Relaxed structures: Fm-3m Cu(111) on I4/mcm Mo2B(101)

7 cells of Cu(111) on 2 of Mo2B(101), with [1-21] along [1-1-1]; the film is strained by +4.9% and −0.4% in the plane and −1.4% along its normal. The learned potential PET-MAD placed the film on the substrate, for up to three pairs of terminations. DFT then relaxed up to 6 Å on each side of the interface, with the rest of the substrate held and the rest of the film rigid, and the same atoms of each slab alone.

The interface (B14Cu42Mo28), relaxed in r2SCAN+rVV10:
84
Lattice="4.578 0 0 -2.1103 8.8172 0 0 0 36" pbc="T T F"
Mo 2.286 3.886 6.506
Mo -1.058 8.294 6.506
B 2.04 1.581 6.808
B -1.305 5.99 6.808
Mo -0.159 2.227 6.943
Mo 1.075 6.636 6.943
Mo 3.296 0.136 8.123
Mo -0.048 4.545 8.123
B 1.059 0.849 8.328
B 2.293 5.257 8.328
Mo 2.13 2.866 8.756
Mo -1.214 7.274 8.756
Mo -0.198 2.125 9.925
Mo 1.036 6.533 9.925
B 0.899 4.168 10.305
B 2.132 8.577 10.305
Mo 1.999 0.372 10.515
Mo 3.233 4.781 10.515
Mo 2.029 2.719 11.738
Mo -1.315 7.127 11.738
B -0.26 3.276 12.027
B 0.974 7.684 12.027
Mo 4.238 0.921 12.317
Mo 0.894 5.33 12.317
Mo 1.935 0.316 13.544
Mo 3.17 4.728 13.555
B 3.131 2.387 13.765
B -0.199 6.797 13.768
Mo 0.822 2.898 14.135
Mo 2.067 7.291 14.139
Mo 4.118 0.846 15.289
Mo 0.76 5.266 15.338
B 1.769 1.35 15.715
B 3.006 5.755 15.763
Mo 3.011 3.418 15.903
Mo -0.316 7.829 15.922
Mo 0.676 2.848 17.121
Mo 1.948 7.305 17.123
B 0.778 0.551 17.275
B 2.003 5.005 17.262
Mo 3.047 1.053 17.608
Mo -0.286 5.454 17.688
Cu 2.768 3.587 18.619
Cu -0.482 7.785 18.764
Cu 0.959 1.287 19.317
Cu 1.969 5.843 19.315
Cu 0.5 3.7 19.612
Cu 1.746 8.275 19.598
Cu 3.266 1.846 20.016
Cu -0.317 5.897 20.617
Cu -0.225 8.423 21.266
Cu 1.804 4.623 21.483
Cu 2.137 7.004 21.535
Cu 1.575 2.182 21.59
Cu 4.223 0.66 21.706
Cu -0.607 3.481 21.681
Cu 0.471 7.029 23.387
Cu 2.55 0.73 23.5
Cu 2.789 5.729 23.503
Cu 0.269 2.019 23.605
Cu 2.584 3.247 23.584
Cu 0.428 4.555 23.558
Cu -1.758 8.232 23.574
Cu 1.134 0.698 25.553
Cu 3.449 1.958 25.553
Cu 1.185 3.218 25.553
Cu 3.5 4.477 25.553
Cu 1.236 5.737 25.553
Cu -1.027 6.996 25.553
Cu 1.287 8.256 25.553
Cu 4.234 0.681 27.557
Cu 1.971 1.94 27.557
Cu -0.292 3.2 27.557
Cu 2.022 4.46 27.557
Cu -0.242 5.719 27.557
Cu 2.073 6.979 27.557
Cu -0.19 8.238 27.557
Cu 2.751 0.66 29.547
Cu 0.487 1.919 29.547
Cu 2.802 3.179 29.547
Cu 0.539 4.439 29.547
Cu 2.853 5.698 29.547
Cu 0.59 6.958 29.547
Cu -1.674 8.217 29.547

The strained slab of Fm-3m Cu(111) alone (Cu42), relaxed in r2SCAN+rVV10:
42
Lattice="4.578 0 0 -2.1103 8.8172 0 0 0 23.04" pbc="T T F"
Cu 0.978 0.791 6.491
Cu 3.292 2.051 6.491
Cu 1.029 3.311 6.491
Cu 3.343 4.57 6.492
Cu 1.08 5.83 6.491
Cu -1.182 7.09 6.491
Cu 1.132 8.349 6.491
Cu 4.079 0.758 8.489
Cu 1.815 2.018 8.489
Cu -0.448 3.278 8.489
Cu 1.865 4.537 8.489
Cu -0.397 5.797 8.488
Cu 1.918 7.056 8.488
Cu -0.345 8.316 8.488
Cu 2.61 0.721 10.503
Cu 0.347 1.98 10.503
Cu 2.661 3.24 10.503
Cu 0.397 4.5 10.503
Cu 2.712 5.759 10.502
Cu 0.449 7.019 10.502
Cu -1.814 8.278 10.502
Cu 1.143 0.701 12.523
Cu 3.458 1.961 12.523
Cu 1.194 3.22 12.523
Cu -1.069 4.48 12.523
Cu 1.245 5.74 12.523
Cu -1.018 6.999 12.523
Cu 1.296 8.259 12.523
Cu 4.243 0.684 14.527
Cu 1.98 1.943 14.527
Cu -0.283 3.203 14.527
Cu 2.031 4.463 14.527
Cu -0.233 5.722 14.527
Cu 2.082 6.982 14.527
Cu -0.181 8.241 14.527
Cu 2.76 0.663 16.517
Cu 0.496 1.922 16.517
Cu 2.811 3.182 16.517
Cu 0.548 4.441 16.517
Cu 2.862 5.701 16.517
Cu 0.599 6.961 16.517
Cu -1.665 8.22 16.517
